Relaxed structures from a DFT study of BCl2 adsorbed on Co(0001)

They can include metastable forms and reference structures, such as a clean host or a free molecule. Learned potentials proposed many of the starting structures, and made any amorphous part.

A slab (BCl2Co64, net moment 103.1 μB), relaxed in rev-vdW-DF2 with the first 32 atoms held:
67
Lattice="9.913 0 0 -4.9565 8.5849 0 0 0 22.5" pbc="T T F"
Co 0 1.431 6
Co 2.478 1.431 6
Co 4.957 1.431 6
Co 7.435 1.431 6
Co -1.239 3.577 6
Co 1.239 3.577 6
Co 3.717 3.577 6
Co 6.196 3.577 6
Co -2.478 5.723 6
Co 0 5.723 6
Co 2.478 5.723 6
Co 4.957 5.723 6
Co -3.717 7.87 6
Co -1.239 7.87 6
Co 1.239 7.87 6
Co 3.717 7.87 6
Co 1.239 0.715 8.001
Co 3.717 0.715 8.001
Co 6.196 0.715 8.001
Co 8.674 0.715 8.001
Co 0 2.862 8.001
Co 2.478 2.862 8.001
Co 4.957 2.862 8.001
Co 7.435 2.862 8.001
Co -1.239 5.008 8.001
Co 1.239 5.008 8.001
Co 3.717 5.008 8.001
Co 6.196 5.008 8.001
Co -2.478 7.154 8.001
Co 0 7.154 8.001
Co 2.478 7.154 8.001
Co 4.957 7.154 8.001
Co 0.01 1.426 10.042
Co 2.487 1.426 10.034
Co 4.968 1.427 10.033
Co 7.443 1.425 10.035
Co -1.225 3.572 10.019
Co 1.243 3.577 10.043
Co 3.729 3.574 10.032
Co 6.208 3.575 10.034
Co -2.467 5.724 10.022
Co 2.48 5.716 10.046
Co 4.964 5.72 10.035
Co -3.708 7.866 10.044
Co -1.23 7.858 10.043
Co 1.241 7.86 10.046
Co 3.727 7.866 10.034
Co 0.015 5.723 10.076
Co 1.246 0.713 11.977
Co 3.72 0.726 11.958
Co 6.213 0.731 11.968
Co 8.678 0.713 11.978
Co -0.007 2.848 11.972
Co 2.495 2.85 11.959
Co 4.971 2.862 11.972
Co 7.444 2.869 11.973
Co -1.269 4.979 12.008
Co 1.273 4.996 12.049
Co 3.744 5.004 11.968
Co 6.211 5.003 11.975
Co -2.488 7.145 11.976
Co 4.961 7.149 11.978
Co 0.014 7.185 12.05
Co 2.505 7.163 11.968
B -0.164 5.635 13.504
Cl 0.985 4.547 14.478
Cl -0.589 7.164 14.47

A slab (BCl2Co64, net moment 103.1 μB), relaxed in rev-vdW-DF2 with the first 32 atoms held:
67
Lattice="9.913 0 0 -4.9565 8.5849 0 0 0 22.5" pbc="T T F"
Co 0 1.431 6
Co 2.478 1.431 6
Co 4.957 1.431 6
Co 7.435 1.431 6
Co -1.239 3.577 6
Co 1.239 3.577 6
Co 3.717 3.577 6
Co 6.196 3.577 6
Co -2.478 5.723 6
Co 0 5.723 6
Co 2.478 5.723 6
Co 4.957 5.723 6
Co -3.717 7.87 6
Co -1.239 7.87 6
Co 1.239 7.87 6
Co 3.717 7.87 6
Co 1.239 0.715 8.001
Co 3.717 0.715 8.001
Co 6.196 0.715 8.001
Co 8.674 0.715 8.001
Co 0 2.862 8.001
Co 2.478 2.862 8.001
Co 4.957 2.862 8.001
Co 7.435 2.862 8.001
Co -1.239 5.008 8.001
Co 1.239 5.008 8.001
Co 3.717 5.008 8.001
Co 6.196 5.008 8.001
Co -2.478 7.154 8.001
Co 0 7.154 8.001
Co 2.478 7.154 8.001
Co 4.957 7.154 8.001
Co 0.006 1.423 10.038
Co 2.488 1.424 10.039
Co 4.966 1.426 10.034
Co 7.441 1.426 10.034
Co -1.228 3.573 10.037
Co 1.247 3.565 10.005
Co 3.723 3.572 10.037
Co 6.204 3.572 10.036
Co -2.47 5.715 10.031
Co 4.965 5.715 10.032
Co -3.709 7.866 10.036
Co -1.222 7.866 10.043
Co 3.717 7.864 10.043
Co 0.012 5.726 10.051
Co 2.482 5.726 10.053
Co 1.247 7.854 10.073
Co 1.244 0.722 11.979
Co 3.718 0.732 11.971
Co 6.201 0.742 11.974
Co 8.683 0.732 11.97
Co 0.015 2.869 11.972
Co 2.474 2.869 11.974
Co 4.962 2.86 11.974
Co 7.44 2.86 11.973
Co -1.243 4.987 11.976
Co 1.242 4.984 11.995
Co 3.732 4.987 11.977
Co 6.201 5.003 11.97
Co -2.487 7.157 11.959
Co 4.976 7.156 11.959
Co -0.014 7.16 12.05
Co 2.501 7.162 12.051
B 1.247 6.217 13.526
Cl -0.278 6.649 14.489
Cl 2.774 6.632 14.491

A slab (BCl2Co64, net moment 103 μB), relaxed in rev-vdW-DF2 with the first 32 atoms held:
67
Lattice="9.913 0 0 -4.9565 8.5849 0 0 0 22.5" pbc="T T F"
Co 0 1.431 6
Co 2.478 1.431 6
Co 4.957 1.431 6
Co 7.435 1.431 6
Co -1.239 3.577 6
Co 1.239 3.577 6
Co 3.717 3.577 6
Co 6.196 3.577 6
Co -2.478 5.723 6
Co 0 5.723 6
Co 2.478 5.723 6
Co 4.957 5.723 6
Co -3.717 7.87 6
Co -1.239 7.87 6
Co 1.239 7.87 6
Co 3.717 7.87 6
Co 1.239 0.715 8.001
Co 3.717 0.715 8.001
Co 6.196 0.715 8.001
Co 8.674 0.715 8.001
Co 0 2.862 8.001
Co 2.478 2.862 8.001
Co 4.957 2.862 8.001
Co 7.435 2.862 8.001
Co -1.239 5.008 8.001
Co 1.239 5.008 8.001
Co 3.717 5.008 8.001
Co 6.196 5.008 8.001
Co -2.478 7.154 8.001
Co 0 7.154 8.001
Co 2.478 7.154 8.001
Co 4.957 7.154 8.001
Co 0.012 1.421 10.04
Co 2.483 1.431 10.035
Co 4.965 1.423 10.034
Co 7.444 1.425 10.036
Co -1.228 3.561 10.006
Co 3.726 3.572 10.04
Co 6.206 3.573 10.034
Co -2.471 5.734 10.045
Co 4.959 5.719 10.035
Co -1.245 7.858 10.045
Co 1.258 7.868 10.006
Co 3.732 7.864 10.04
Co 1.247 3.585 10.053
Co 0.017 5.714 10.052
Co 2.475 5.712 10.053
Co -3.699 7.859 10.067
Co 1.242 0.722 11.979
Co 3.727 0.729 11.971
Co 6.195 0.707 11.97
Co 8.674 0.715 11.981
Co -0.008 2.853 11.967
Co 2.485 2.859 11.975
Co 4.964 2.857 11.977
Co 7.442 2.866 11.97
Co -1.267 4.989 11.969
Co 3.723 5.003 11.975
Co 6.189 4.993 11.971
Co 4.952 7.148 11.979
Co 0.002 7.187 11.969
Co 2.481 7.165 11.966
Co 1.236 5.009 12.078
Co -2.463 7.145 12.076
B -0.732 6.147 13.532
Cl 0.653 5.342 14.492
Cl -2.021 6.889 14.616

A slab (BCl2Co64, net moment 103.2 μB), relaxed in rev-vdW-DF2 with the first 32 atoms held:
67
Lattice="9.913 0 0 -4.9565 8.5849 0 0 0 22.5" pbc="T T F"
Co 0 1.431 6
Co 2.478 1.431 6
Co 4.957 1.431 6
Co 7.435 1.431 6
Co -1.239 3.577 6
Co 1.239 3.577 6
Co 3.717 3.577 6
Co 6.196 3.577 6
Co -2.478 5.723 6
Co 0 5.723 6
Co 2.478 5.723 6
Co 4.957 5.723 6
Co -3.717 7.87 6
Co -1.239 7.87 6
Co 1.239 7.87 6
Co 3.717 7.87 6
Co 1.239 0.715 8.001
Co 3.717 0.715 8.001
Co 6.196 0.715 8.001
Co 8.674 0.715 8.001
Co 0 2.862 8.001
Co 2.478 2.862 8.001
Co 4.957 2.862 8.001
Co 7.435 2.862 8.001
Co -1.239 5.008 8.001
Co 1.239 5.008 8.001
Co 3.717 5.008 8.001
Co 6.196 5.008 8.001
Co -2.478 7.154 8.001
Co 0 7.154 8.001
Co 2.478 7.154 8.001
Co 4.957 7.154 8.001
Co 0.007 1.425 10.037
Co 2.483 1.427 10.033
Co 4.963 1.427 10.034
Co 7.441 1.426 10.042
Co -1.237 3.572 10.021
Co 1.244 3.574 10.035
Co 3.723 3.575 10.033
Co 6.208 3.578 10.042
Co 0.005 5.724 10.021
Co 2.486 5.72 10.036
Co 4.971 5.716 10.047
Co -3.704 7.861 10.047
Co -1.234 7.858 10.042
Co 1.246 7.866 10.042
Co 3.724 7.865 10.036
Co -2.478 5.723 10.076
Co 1.233 0.73 11.969
Co 3.725 0.725 11.957
Co 6.199 0.713 11.976
Co 8.681 0.713 11.979
Co 4.951 2.849 11.956
Co 7.453 2.847 11.973
Co 0.003 2.868 11.975
Co 2.477 2.862 11.973
Co -1.195 4.983 12.007
Co 1.235 5.002 11.975
Co 3.701 5.005 11.969
Co 0.021 7.145 11.972
Co 2.484 7.148 11.979
Co 4.941 7.163 11.969
Co 6.169 4.993 12.05
Co -2.479 7.182 12.052
B -2.311 5.621 13.504
Cl 6.47 4.504 14.466
Cl -1.927 7.154 14.476

A slab (BCl2Co64, net moment 103.1 μB), relaxed in rev-vdW-DF2 with the first 32 atoms held:
67
Lattice="9.913 0 0 -4.9565 8.5849 0 0 0 22.5" pbc="T T F"
Co 0 1.431 6
Co 2.478 1.431 6
Co 4.957 1.431 6
Co 7.435 1.431 6
Co -1.239 3.577 6
Co 1.239 3.577 6
Co 3.717 3.577 6
Co 6.196 3.577 6
Co -2.478 5.723 6
Co 0 5.723 6
Co 2.478 5.723 6
Co 4.957 5.723 6
Co -3.717 7.87 6
Co -1.239 7.87 6
Co 1.239 7.87 6
Co 3.717 7.87 6
Co 1.239 0.715 8.001
Co 3.717 0.715 8.001
Co 6.196 0.715 8.001
Co 8.674 0.715 8.001
Co 0 2.862 8.001
Co 2.478 2.862 8.001
Co 4.957 2.862 8.001
Co 7.435 2.862 8.001
Co -1.239 5.008 8.001
Co 1.239 5.008 8.001
Co 3.717 5.008 8.001
Co 6.196 5.008 8.001
Co -2.478 7.154 8.001
Co 0 7.154 8.001
Co 2.478 7.154 8.001
Co 4.957 7.154 8.001
Co 0.009 1.42 10.005
Co 2.484 1.426 10.038
Co 4.965 1.426 10.036
Co 7.446 1.427 10.037
Co 3.726 3.569 10.032
Co 6.204 3.57 10.031
Co -2.461 5.72 10.044
Co 2.479 5.719 10.042
Co 4.966 5.72 10.036
Co -3.708 7.863 10.039
Co -1.229 7.865 10.034
Co 1.246 7.865 10.034
Co 3.724 7.862 10.038
Co -1.227 3.581 10.051
Co 1.244 3.579 10.052
Co 0.009 5.708 10.072
Co 1.235 0.723 11.975
Co 3.723 0.714 11.974
Co 6.201 0.715 11.973
Co 8.69 0.723 11.972
Co 0.002 2.838 11.995
Co 2.492 2.841 11.978
Co 7.431 2.841 11.974
Co 4.963 2.857 11.97
Co 1.264 5.018 12.049
Co 3.739 5.011 11.959
Co 6.189 5.011 11.959
Co -2.477 7.171 11.971
Co 0.006 7.182 11.974
Co 2.489 7.172 11.97
Co 4.962 7.161 11.979
Co -1.251 5.015 12.052
B 0.021 4.075 13.524
Cl -1.489 4.527 14.498
Cl 1.564 4.475 14.478
